Relaxed surfaces of SrRuO3 (Cmcm)

Miller indices refer to the conventional cell with roughly a = 3.9 Å, b = 17.0 Å, c = 3.9 Å. A slab's termination, or an adsorbate's site, needn't be the most stable one. Unless it was free, the lattice is the bulk crystal's, which may come from another functional.

A (131) slab (36 O, 12 Ru and 12 Sr atoms), relaxed in r2SCAN:
60
Lattice="5.5048 0 0 1.6218 9.4708 0 0 0 30.0163" pbc="T T F"
Sr 3.979 6.562 8.339
O 2.764 8.762 8.49
O 4.77 2.363 8.551
O 6.26 6.204 8.658
O 5.597 9.109 8.788
Ru 5.54 0.762 9.005
O 2.088 1.789 8.974
Sr 0.961 4.075 9.383
O 3.588 4.426 9.51
Ru 4.057 9.448 9.826
Ru 3.563 2.531 10.075
Sr 6.664 7.527 10.548
O 4.038 7.64 10.735
O 0.647 0.399 10.862
O 3.544 0.752 11.302
O 5.066 2.909 11.426
O 2.306 3.098 11.392
Sr 3.833 5.261 11.897
O 1.09 5.478 11.877
Ru 5.13 1.077 12.397
Ru 1.03 3.636 12.652
Sr 3.998 8.951 13.143
O 6.793 8.739 13.211
O 1.156 1.754 13.554
O 3.931 1.574 13.835
O 2.538 4.052 13.927
O 5.269 4.288 13.897
O 3.999 6.741 14.157
Sr 1.184 6.487 14.297
Ru 2.55 2.237 14.916
Ru 3.951 4.929 15.101
Sr 5.316 0.678 15.72
O 2.502 0.424 15.859
O 1.232 2.877 16.119
O 3.963 3.114 16.089
O 2.57 5.591 16.181
O 5.345 5.412 16.462
O 6.834 7.897 16.805
Sr 4.124 7.685 16.873
Ru 5.47 3.529 17.364
Ru 1.37 6.088 17.619
O 5.411 1.687 18.14
Sr 2.667 1.904 18.119
O 4.195 4.068 18.624
O 1.434 4.256 18.59
O 2.956 6.413 18.714
O 5.854 6.766 19.154
O 4.085 8.996 19.281
Sr 6.963 9.109 19.468
Ru 2.937 4.635 19.941
Ru 4.066 7.188 20.19
O 2.912 2.739 20.506
Sr 5.54 3.09 20.634
O 4.413 5.376 21.043
Ru 6.465 6.403 21.011
O 2.525 7.527 21.228
O 0.24 0.961 21.358
O 1.731 4.802 21.466
O 5.359 7.874 21.527
Sr 2.522 0.603 21.677

A (311) slab (60 O, 20 Ru and 20 Sr atoms, net moment 2 μB), relaxed in r2SCAN:
100
Lattice="9.6131 0 0 -3.8529 11.2089 0 0 0 27.2211" pbc="T T F"
Sr 3.336 4.497 7.257
O 4.365 7.873 7.277
O -2.408 8.392 7.464
O 4.459 10.453 7.94
O 1.334 5.268 8.037
Ru 5.846 9.167 8.194
O 2.925 2.417 8.299
Ru 3.443 8.989 8.677
Sr -0.899 4.54 8.787
O 6.431 5.9 8.758
O 1.738 10.008 8.797
Sr -0.43 11.187 8.933
Ru 4.861 6.917 9.016
O -0.587 2.085 9.163
O 2.84 7.247 9.291
O 3.694 4.75 9.525
O -2.76 10.203 9.475
Sr 6.995 0.772 9.808
Ru 1.826 5.659 9.819
Ru 3.036 2.885 10.113
O 4.755 1.842 10.194
O -0.002 6.446 10.159
O 1.183 3.833 10.306
Sr -2.012 7.695 10.31
O 3.639 9.636 10.506
O 1.912 1.317 10.678
Ru 0.045 2.294 10.875
O 5.159 6.764 10.916
Sr 1.436 8.594 11.125
O 7.903 3.339 11.192
Sr 5.653 4.323 11.191
O -0.701 9.802 11.211
Ru -2.526 10.716 11.363
O 9.063 0.408 11.472
O 2.208 6.09 11.655
O 3.386 3.391 11.979
O 6.043 9.13 12.002
Ru 4.216 10.054 12.254
Sr -0.221 5.166 12.373
O 2.438 11.013 12.439
Sr 4.101 0.871 12.493
O 7.317 6.479 12.556
O 0.478 2.647 12.75
Ru 5.482 7.34 12.684
O 3.566 8.194 12.826
O 4.474 5.672 13.248
O -2.144 11.157 13.162
Sr 7.685 1.822 13.407
Ru 2.583 6.547 13.439
O 0.846 7.506 13.55
O 5.462 2.933 13.671
Ru 3.725 3.892 13.782
Sr -1.377 8.616 13.814
O 1.833 4.767 13.973
O 4.598 10.49 14.059
O 2.741 2.245 14.395
Ru 0.826 3.099 14.537
O 5.83 7.792 14.471
O -1.01 3.959 14.665
Sr 2.207 9.567 14.728
Sr 6.528 5.273 14.848
O 0.016 10.634 14.782
Ru 2.091 0.385 14.967
O 0.265 1.309 15.219
O 2.921 7.048 15.242
O 4.099 4.349 15.566
O -2.756 10.031 15.749
Ru 4.981 10.931 15.858
O 7.009 0.637 16.01
Sr 0.655 6.116 16.03
O -1.595 7.1 16.029
Sr 4.871 1.844 16.096
O 1.149 3.674 16.305
Ru 6.263 8.144 16.346
O 4.395 9.121 16.543
O 2.669 0.803 16.715
Sr 8.319 2.743 16.911
O 5.124 6.606 16.915
O 1.552 8.596 17.027
O 6.309 3.993 17.062
Ru 3.271 7.554 17.108
Ru 4.482 4.78 17.402
Sr -0.688 9.667 17.413
O 9.067 0.235 17.746
O 2.613 5.689 17.696
O 3.468 3.192 17.93
O -2.718 8.354 18.058
Ru 1.446 3.521 18.205
Sr 2.885 10.46 18.288
O 4.569 0.431 18.424
Sr 7.206 5.898 18.434
Ru 2.865 1.449 18.544
O -0.124 4.538 18.463
O 3.383 8.022 18.922
Ru 0.461 1.272 19.027
O 4.974 5.171 19.184
O -2.004 11.194 19.281
O 8.716 2.047 19.757
O 1.943 2.566 19.944
Sr 2.972 5.942 19.964

A (311) slab (60 O, 20 Ru and 20 Sr atoms, net moment 2.1 μB), relaxed in r2SCAN:
100
Lattice="9.6131 0 0 -3.8529 11.2089 0 0 0 27.2211" pbc="T T F"
O 4.45 7.907 7.237
Sr 3.351 4.452 7.25
O -2.124 8.58 7.76
O 1.358 5.212 8.047
O 4.382 10.482 7.963
Ru 5.855 9.184 8.163
O 2.909 2.371 8.294
Ru 3.443 8.986 8.651
Sr -0.889 4.556 8.788
O 6.467 5.911 8.764
O 1.707 9.98 8.809
Sr -0.512 11.053 8.856
Ru 4.892 6.937 8.973
O -0.592 2.092 9.182
O 2.866 7.206 9.234
O 3.73 4.66 9.526
O -2.861 10.307 9.538
Sr 7.007 0.714 9.761
Ru 1.862 5.625 9.82
Ru 3.059 2.857 10.101
O 4.718 1.835 10.174
O 0.038 6.443 10.157
Sr -1.984 7.743 10.229
O 1.2 3.803 10.329
O 3.626 9.591 10.506
O 1.92 1.335 10.701
Ru 0.039 2.3 10.89
O 5.122 6.791 10.89
Sr 1.426 8.572 11.076
O 7.922 3.365 11.208
Sr 5.684 4.377 11.206
O -0.705 9.827 11.194
Ru -2.54 10.74 11.343
O 9.013 0.415 11.506
O 2.236 6.073 11.652
O 3.439 3.382 11.975
O 6.075 9.138 12.001
Ru 4.213 10.017 12.257
Sr -0.215 5.174 12.367
O 2.464 10.988 12.434
Sr 4.099 0.857 12.479
O 7.246 6.466 12.528
Ru 5.458 7.368 12.654
O 0.475 2.643 12.77
O 3.532 8.187 12.841
O -2.128 11.175 13.166
O 4.481 5.692 13.253
Sr 7.705 1.799 13.429
Ru 2.56 6.543 13.438
O 0.809 7.48 13.528
O 5.499 2.959 13.693
Ru 3.747 3.895 13.783
Sr -1.397 8.64 13.792
O 1.826 4.747 13.968
O 4.582 10.473 14.055
O 2.775 2.251 14.38
O 5.833 7.795 14.452
Ru 0.85 3.07 14.568
O -0.939 3.973 14.693
Sr 2.209 9.581 14.742
O -0.01 10.659 14.787
Sr 6.523 5.265 14.854
Ru 2.094 0.422 14.964
O 0.232 1.301 15.221
O 2.868 7.057 15.246
O 4.071 4.366 15.569
O -2.705 10.024 15.715
Ru 4.995 10.907 15.878
O 7.012 0.612 16.027
Sr 0.623 6.062 16.015
O -1.614 7.073 16.013
Sr 4.881 1.867 16.145
O 1.185 3.647 16.331
Ru 6.269 8.139 16.331
O 4.387 9.104 16.52
O 2.681 0.848 16.715
O 5.108 6.636 16.892
Sr 8.292 2.695 16.992
O 1.59 8.603 17.047
O 6.27 3.996 17.064
Ru 3.249 7.581 17.12
Ru 4.445 4.814 17.401
Sr -0.7 9.725 17.46
O 9.169 0.132 17.683
O 2.578 5.779 17.696
O 3.441 3.233 17.987
O -2.714 8.347 18.039
Ru 1.416 3.501 18.248
O 4.601 0.459 18.412
Sr 7.197 5.882 18.433
Sr 2.966 10.595 18.365
O -0.16 4.528 18.457
Ru 2.864 1.452 18.57
O 3.399 8.068 18.928
Ru 0.452 1.255 19.058
O 4.949 5.226 19.174
O -1.928 11.166 19.258
O 8.432 1.858 19.461
O 1.858 2.531 19.984
Sr 2.956 5.986 19.971

A (173) slab (60 O, 20 Ru and 20 Sr atoms), relaxed in r2SCAN:
100
Lattice="9.6086 0 0 0.5519 11.9958 0 0 0 26.4703" pbc="T T F"
O 1.149 3.114 6.783
O 8.454 7.002 7.325
Ru 8.474 5.259 8.035
Sr 3.463 8.731 7.97
Ru 0.829 4.044 8.159
O 1.56 7.216 8.222
O 6.059 0.328 8.334
O 9.547 11.719 8.446
Sr 7.467 10.224 8.715
Sr 3.868 0.508 8.816
O 7.19 4.296 8.891
O 4.319 6.592 8.896
Ru 9.356 7.365 8.974
O 2.268 4.81 9.072
O 2.569 10.787 9.069
Sr 7.645 1.556 9.53
O 9.801 9.286 9.457
O 5.189 9.868 9.648
O 9.665 3.182 9.674
Ru 2.6 6.57 9.752
Sr 4.768 4.259 9.923
Ru 0.724 11.038 9.912
O 7.819 7.579 10.102
O 2.959 2.415 10.189
O 3.003 8.4 10.335
O 0.678 0.758 10.597
O 0.749 6.688 10.692
Ru 3.487 10.151 10.719
Sr 5.535 7.636 10.993
O 8.61 11.144 10.988
O 5.581 1.716 11.066
Sr 8.52 4.943 11.126
Ru 1.095 2.475 11.185
O 4.064 11.927 11.213
O 3.582 5.947 11.468
O 1.691 10.314 11.739
Ru 3.794 1.743 11.806
O 1.407 4.239 11.811
Sr 9.283 8.654 11.969
O 6.365 5.061 12.084
O 8.946 2.561 12.243
Sr 6.36 11.198 12.171
O 4.169 3.49 12.424
Ru 1.703 6.021 12.354
O 4.333 9.429 12.519
O 2.015 1.739 12.855
O 1.98 7.808 12.92
Ru 4.604 5.208 13.028
Sr 9.499 0.136 13.098
O 7.087 8.794 13.116
O 9.585 5.981 13.348
Sr 6.621 2.644 13.367
Ru 2.46 9.567 13.437
O 5.083 6.967 13.545
O 4.495 1.042 13.61
O 2.731 5.346 13.946
O 2.895 11.285 14.039
Ru 5.361 8.754 14.111
O 7.173 0.22 14.221
Sr 0.703 3.578 14.292
O 0.7 9.714 14.381
Sr 7.389 6.12 14.496
Ru 2.716 1.037 14.659
O 5.371 4.461 14.726
O 5.656 10.537 14.653
O 3.483 8.828 14.996
Ru 5.416 0.304 15.279
O 2.997 2.848 15.254
Sr 8.152 9.831 15.337
O 0.93 1.061 15.397
O 8.061 3.632 15.476
Sr 1.529 7.139 15.471
Ru 3.575 4.624 15.747
O 6.316 8.087 15.772
O 5.833 2.021 15.868
O 4.062 6.375 16.13
O 3.552 0.364 16.275
O 8.853 7.195 16.364
Sr 2.295 10.515 16.541
Ru 6.339 3.737 16.553
Ru 4.465 8.205 16.712
O 1.874 4.911 16.818
O 7.007 11.593 16.79
Sr 8.475 1.223 16.935
O 6.871 5.489 17.008
O 4.494 3.988 17.397
O 4.796 9.965 17.392
Ru 7.316 7.409 17.491
O 2.744 8.183 17.567
O 9.481 10.479 17.572
Sr 2.647 2.27 17.651
Sr 9.205 4.55 17.749
O 7.125 3.056 18.018
O 0.455 2.452 18.128
O 5.503 7.56 18.243
Ru 6.234 10.731 18.305
Ru 8.198 9.518 18.431
Sr 3.598 6.046 18.494
O 8.217 7.776 19.14
O 5.914 11.664 19.68

A (110) slab (36 O, 12 Ru and 12 Sr atoms), relaxed in r2SCAN:
60
Lattice="8.0161 0 0 -0.0053 8.7356 0 0 0 25.9355" pbc="T T F"
O 1.011 1.088 7.679
O 5.019 1.088 7.679
Sr 3.016 2.459 8.165
Sr 7.024 2.459 8.166
O 3.048 4.958 8.628
O 7.056 4.957 8.628
O 1.025 7.089 8.879
O 5.033 7.088 8.88
Ru 3.061 6.767 9.094
Ru 7.07 6.767 9.094
O 3.009 0.093 9.328
O 7.017 0.093 9.328
Ru 1.011 0.374 9.394
Ru 5.019 0.374 9.393
O 1.016 2.359 9.996
O 5.024 2.359 9.996
Sr 0.991 4.745 10.558
Sr 4.999 4.746 10.557
O 2.936 6.342 10.927
O 6.945 6.341 10.927
O 0.997 8.645 11.293
O 5.004 8.645 11.293
Sr 3.004 1.623 11.746
Sr 7.012 1.623 11.746
O 3.01 3.99 12.333
O 7.018 3.99 12.333
Ru 3.005 5.966 12.826
Ru 7.013 5.966 12.826
O 0.99 6.196 12.783
O 4.998 6.196 12.782
Ru 0.992 8.244 13.109
Ru 5.001 8.244 13.109
O 3.008 8.014 13.153
O 7.016 8.014 13.153
O 0.993 1.484 13.602
O 5.001 1.484 13.602
Sr 0.999 3.851 14.189
Sr 5.007 3.851 14.189
O 3.001 5.565 14.643
O 7.009 5.565 14.642
O 1.061 7.869 15.009
O 5.069 7.868 15.009
Sr 3.012 0.729 15.378
Sr 7.02 0.729 15.377
O 2.986 3.115 15.94
O 6.994 3.115 15.939
Ru 2.992 5.101 16.542
Ru 7 5.1 16.542
O 0.993 5.381 16.607
O 5.002 5.381 16.607
Ru 0.936 7.443 16.842
Ru 4.944 7.443 16.842
O 2.972 7.122 17.056
O 6.981 7.121 17.056
O 0.954 0.517 17.307
O 4.963 0.517 17.307
Sr 0.987 3.015 17.77
Sr 4.995 3.015 17.77
O 2.992 4.387 18.257
O 7 4.386 18.257

A (113) slab (60 O, 20 Ru and 20 Sr atoms), relaxed in r2SCAN:
100
Lattice="8.7356 0 0 -2.4435 11.7573 0 0 0 27.5004" pbc="T T F"
O 7.09 0.824 7.31
O -0.968 9.006 7.607
O 6.275 6.566 7.861
Ru -0.577 7.258 8.114
Sr 2.53 1.294 8.245
Ru 6.765 2.169 8.348
O 1.301 7.181 8.351
Sr 3.936 7.651 8.395
O 0.243 2.697 8.479
O 4.826 1.624 8.584
O 6.308 3.918 8.887
O 5.362 9.788 8.89
Ru -1.402 10.287 8.91
O 0.501 10.708 9.256
Sr 1.552 4.782 9.359
Sr 3.132 11.2 9.44
O 4.016 5.387 9.51
Ru 5.978 5.63 9.5
O -0.724 5.936 9.631
O 0.716 0.288 9.693
O 7.096 1.61 10.189
Ru 0.331 2.021 10.313
O 5.576 7.398 10.279
O 2.321 2.431 10.452
O 3.227 8.769 10.595
Sr 4.691 2.905 10.736
Sr 0.853 8.292 10.659
Ru 5.25 9.175 10.786
O -0.052 3.727 11.042
O -1.468 9.52 10.991
O 4.776 10.894 11.408
O 6.146 4.99 11.463
Ru -0.559 5.455 11.606
O 1.45 5.888 11.773
Sr -0.064 11.679 11.754
O 4.82 0.378 11.938
Sr 3.894 6.389 11.995
Ru 6.811 0.84 12.079
O 0.104 1.256 12.249
O -0.921 7.185 12.238
O 6.345 2.556 12.726
O 5.375 8.532 12.748
Ru -1.336 8.904 12.891
Sr 1.598 3.397 13.044
O 0.675 9.304 13.056
O 3.983 3.88 13.237
Sr 3.083 9.85 13.222
Ru 5.973 4.295 13.364
O -0.743 4.738 13.52
O -1.682 10.652 13.525
O 7.023 0.184 13.981
O 5.519 6.029 13.978
Ru 0.307 0.628 14.139
O 2.297 1.043 14.267
Sr 0.754 6.831 14.28
O 3.162 7.376 14.447
Sr 4.682 1.526 14.459
Ru 5.172 7.777 14.612
O -0.065 2.367 14.778
O -1.539 8.148 14.756
O 6.175 3.667 15.254
O 4.757 9.495 15.265
Ru -0.532 4.083 15.424
Sr -0.058 10.291 15.508
O 1.46 4.546 15.567
Sr 3.901 5.001 15.748
O 2.386 10.793 15.729
Ru 4.395 11.225 15.897
O -2.309 11.689 16.04
O -0.94 5.787 16.094
O 6.333 1.196 16.46
O 5.305 7.16 16.512
Ru -1.413 7.505 16.717
Sr 1.588 2.019 16.767
Sr 2.984 8.389 16.843
O 0.609 7.911 16.907
O 3.958 2.49 17.052
Ru 5.949 2.901 17.19
O -1.74 9.281 17.226
O 7.92 3.315 17.315
O 5.564 4.633 17.811
O 4.56 10.745 17.871
Ru -2.141 11.049 18.002
O -0.179 11.292 17.993
Sr 4.728 0.14 18.143
Sr 0.709 5.481 18.056
O 3.336 5.973 18.247
O -0.027 1.006 18.613
Ru 5.239 6.393 18.592
O 7.212 6.89 18.614
O 1.452 3.302 18.92
O 6.037 2.224 19.023
Sr -0.1 9.028 19.109
Ru -0.487 2.752 19.157
O 2.535 9.5 19.152
Sr 3.749 3.629 19.259
Ru 4.414 9.424 19.389
O 6.297 10.116 19.643
O 4.805 7.676 19.894
O -0.815 4.075 20.218

A (111) slab (24 O, 8 Ru and 8 Sr atoms), relaxed in r2SCAN with the first 15 atoms held:
40
Lattice="5.5048 0 0 1.2899 8.6398 0 0 0 26.2052" pbc="T T F"
O 1.225 3.845 11.405
Sr 3.979 4.122 11.451
Ru 1.224 5.853 11.728
O 1.222 7.903 12.057
O 3.973 8.18 12.1
O 5.439 5.594 13.081
O 2.686 5.872 13.124
Ru 2.683 7.921 13.453
Sr 4.143 1.012 13.73
O 1.392 1.289 13.776
O 4.144 3.407 14.117
Sr 1.392 3.684 14.163
Ru 4.143 5.415 14.441
O 4.14 7.464 14.769
O 1.387 7.742 14.812
O 2.838 0.237 7.265
O 2.536 6.737 7.817
Ru 1.371 0.049 8.256
Sr 4.034 2.026 8.368
O 1.265 2.057 8.589
Sr 1.241 4.546 8.783
O 4.085 4.463 8.79
Ru 3.813 6.524 9.126
O 6.511 8.554 9.284
O 2.594 5.891 10.419
O 5.371 6.309 10.357
Ru 5.168 8.305 10.593
O 3.902 1.663 10.918
Sr 1.196 1.441 11.075
O 2.764 5.074 15.713
O 5.481 5.388 15.97
Ru 5.481 7.455 16.276
O 4.226 0.792 16.353
Sr 1.414 0.454 16.506
O 1.276 3.09 16.782
Sr 4.242 3.195 16.836
Ru 1.672 4.99 17.18
O 1.357 6.882 17.473
O 4.19 7.399 17.492
O 2.83 4.605 18.452

A (130) slab (48 O, 16 Ru and 16 Sr atoms, net moment 4 μB), relaxed in r2SCAN:
80
Lattice="8.0161 0 0 -4.0134 10.2368 0 0 0 28.0507" pbc="T T F"
O 1.422 9.143 6.875
O -0.068 0.635 7.332
Sr 5.134 4.676 7.888
Ru 2.317 10.2 7.924
Sr 1.145 7.004 8.06
O -1.022 6.105 8.558
O 3.297 6.109 8.576
Ru -3.409 9.63 8.664
O -1.072 3.549 9.223
O 1.82 0.615 9.27
O 3.354 3.556 9.252
O 5.551 0.688 9.376
O -3.108 8.222 9.895
O 0.915 8.184 10.066
Ru -0.863 5.17 10.174
Ru 3.182 5.206 10.21
O 1.136 5.393 10.17
O 5.156 5.296 10.407
Sr 1.199 2.673 10.451
Sr 5.12 2.631 10.835
Sr -0.978 9.508 10.889
Sr 2.812 9.486 11.09
O -1.064 6.902 11.389
O 2.929 6.949 11.421
Ru 0.928 7.01 11.528
Ru 4.959 7.074 11.453
O -0.83 4.06 11.767
O 3.019 4.105 11.811
O 3.084 1.338 12.171
O 7.028 1.313 12.25
O -3.037 8.718 12.561
O 0.927 8.642 12.703
O 0.992 5.935 13.105
O 4.974 6.066 13.121
Ru -0.961 3.034 13.322
Ru 3.022 3.02 13.332
O 5.044 3.232 13.44
O 1.036 3.178 13.531
Sr 1.034 0.563 13.899
Sr 5.023 0.574 13.954
Sr 3.006 7.356 14.042
Sr -1.022 7.367 14.097
O -1.023 4.753 14.466
O 2.985 4.699 14.557
Ru 0.973 4.896 14.675
Ru 5.007 4.911 14.664
O 3.055 1.864 14.876
O 7.037 1.996 14.892
O 3.088 9.526 15.293
O -0.964 9.45 15.435
O 1.001 6.618 15.746
O 4.945 6.592 15.825
O 5.01 3.826 16.186
O 0.843 3.871 16.23
Ru 3.07 0.856 16.543
Ru 7.101 0.921 16.468
O 1.077 1.028 16.608
O 5.1 0.982 16.575
Sr 1.203 8.681 16.907
Sr -3.022 8.659 17.107
Sr 2.908 5.299 17.162
Sr -1.186 5.258 17.546
O 2.873 2.635 17.59
O 6.893 2.538 17.826
Ru 4.847 2.725 17.786
Ru 0.876 2.76 17.822
O 3.1 9.983 17.93
O -0.893 9.945 18.102
O 2.478 7.243 18.621
O 4.675 4.375 18.745
O -1.807 7.316 18.727
O 1.085 4.381 18.773
Ru -0.591 8.538 19.333
O 1.035 1.825 19.438
O 4.731 1.821 19.421
Sr 6.884 0.926 19.937
Sr 2.895 3.254 20.109
Ru 1.698 7.967 20.073
O 0.081 7.295 20.665
O 2.593 9.025 21.122
